Relaxed structures: F-43m ZnS(110) on I-42d CuAlS2(110)

2 cells of ZnS(110) on 1 of CuAlS2(110), with [1-1-2] along [1-11]; the film is strained by −1.7% and −2.7% in the plane and +2.0% along its normal. The learned potential PET-MAD placed the film on the substrate, for up to three pairs of terminations. DFT then relaxed up to 6 Å on each side of the interface, with the rest of the substrate held and the rest of the film rigid, and the same atoms of each slab alone.

The interface (10 Al, 10 Cu, 40 S and 20 Zn atoms), relaxed in r2SCAN+rVV10:
80
Lattice="6.4192 0 0 -2.0808 6.0726 0 0 0 50.4" pbc="T T F"
S -0.998 5.329 6.908
S 3.221 2.352 7.281
Cu 2.865 0.174 7.819
Al 5.089 3.421 7.83
Cu -1.885 5.835 8.929
S 0.036 2.184 9.089
Al 2.129 3.019 9.11
S 2.254 5.283 9.181
Cu 5.379 3.022 10.936
Al 3.233 0.011 10.976
S 3.211 2.269 10.976
S -0.983 5.323 11.005
Al 0 0 12.848
Cu 2.169 3.036 12.848
S 2.205 5.333 12.824
S 0.008 2.257 12.873
Cu 3.21 0 14.714
S 3.246 2.297 14.739
Al -1.04 3.036 14.714
S -1.033 5.293 14.69
Cu 0 0 16.58
S 0.036 2.297 16.555
Al 2.169 3.036 16.58
S 2.177 5.293 16.605
Al 3.21 0 18.446
S 3.217 2.257 18.421
Cu -1.04 3.036 18.446
S -1.004 5.333 18.47
S 0.009 2.26 20.341
Cu 2.176 3.028 20.319
S 2.206 5.324 20.278
Al 4.333 6.072 20.307
S -1.027 5.3 22.141
S 3.239 2.278 22.216
Al 5.358 3.05 22.164
Cu 1.133 6.051 22.162
S 0.044 2.283 24.015
Al 2.183 3.108 24.032
S 2.179 5.317 24.036
Cu 4.329 6.045 24.024
S 3.183 2.284 25.912
S -1.076 5.36 25.929
Zn 1.104 5.997 25.937
Zn -1.042 3.097 25.958
S -0.026 2.284 27.866
Zn 2.141 3.051 27.884
S 2.162 5.343 27.888
Zn -2.064 6.047 27.865
S 3.19 2.295 29.8
Zn 5.373 3.031 29.807
S -1.055 5.329 29.819
Zn 1.12 6.066 29.814
S -0.015 2.293 31.743
Zn 2.162 3.031 31.744
S 2.154 5.329 31.743
Zn 4.331 6.067 31.744
S 3.194 2.293 33.68
Zn 5.372 3.031 33.681
S -1.056 5.329 33.68
Zn 1.121 6.067 33.681
S -0.015 2.293 35.616
Zn 2.162 3.031 35.617
S 2.154 5.329 35.616
Zn 4.331 6.067 35.617
S 3.194 2.293 37.552
Zn 5.372 3.031 37.553
S -1.056 5.329 37.552
Zn 1.121 6.067 37.553
Zn 6.402 0.004 39.457
S -0.031 2.307 39.511
Zn 2.152 3.04 39.457
S 2.138 5.343 39.511
S 3.199 2.293 41.388
S -1.051 5.33 41.388
Zn -1.035 3.026 41.511
Zn 1.135 6.062 41.511
Zn 6.102 0.216 42.925
Zn 1.852 3.252 42.925
S -0.104 2.357 43.507
S 2.065 5.394 43.507

The strained slab of F-43m ZnS(110) alone (20 S and 20 Zn atoms), relaxed in r2SCAN+rVV10:
40
Lattice="6.4192 0 0 -2.0808 6.0726 0 0 0 32" pbc="T T F"
S 3.109 2.358 7.139
S -1.14 5.394 7.14
Zn 2.896 0.218 7.722
Zn 5.064 3.254 7.722
Zn 2.178 3.021 9.138
Zn -2.073 6.058 9.137
S -0.008 2.29 9.26
S 2.161 5.326 9.26
S 3.18 2.302 11.141
S -1.072 5.339 11.14
Zn 5.363 3.036 11.189
Zn 1.112 6.071 11.189
S -0.013 2.288 13.097
Zn 2.164 3.026 13.098
S 2.156 5.324 13.097
Zn 4.333 6.062 13.098
S 3.196 2.288 15.033
Zn 5.374 3.026 15.034
S -1.054 5.324 15.033
Zn 1.123 6.062 15.034
S -0.013 2.288 16.97
Zn 2.164 3.026 16.971
S 2.156 5.324 16.97
Zn 4.333 6.062 16.971
S 3.196 2.288 18.906
Zn 5.374 3.026 18.907
S -1.054 5.324 18.906
Zn 1.123 6.062 18.907
Zn 6.404 -0.001 20.811
Zn 2.154 3.036 20.811
S -0.029 2.302 20.864
S 2.14 5.339 20.864
S 3.201 2.289 22.741
S -1.049 5.325 22.741
Zn -1.032 3.021 22.865
Zn 1.137 6.057 22.865
Zn 6.104 0.211 24.278
Zn 1.854 3.247 24.278
S -0.102 2.353 24.861
S 2.067 5.389 24.861
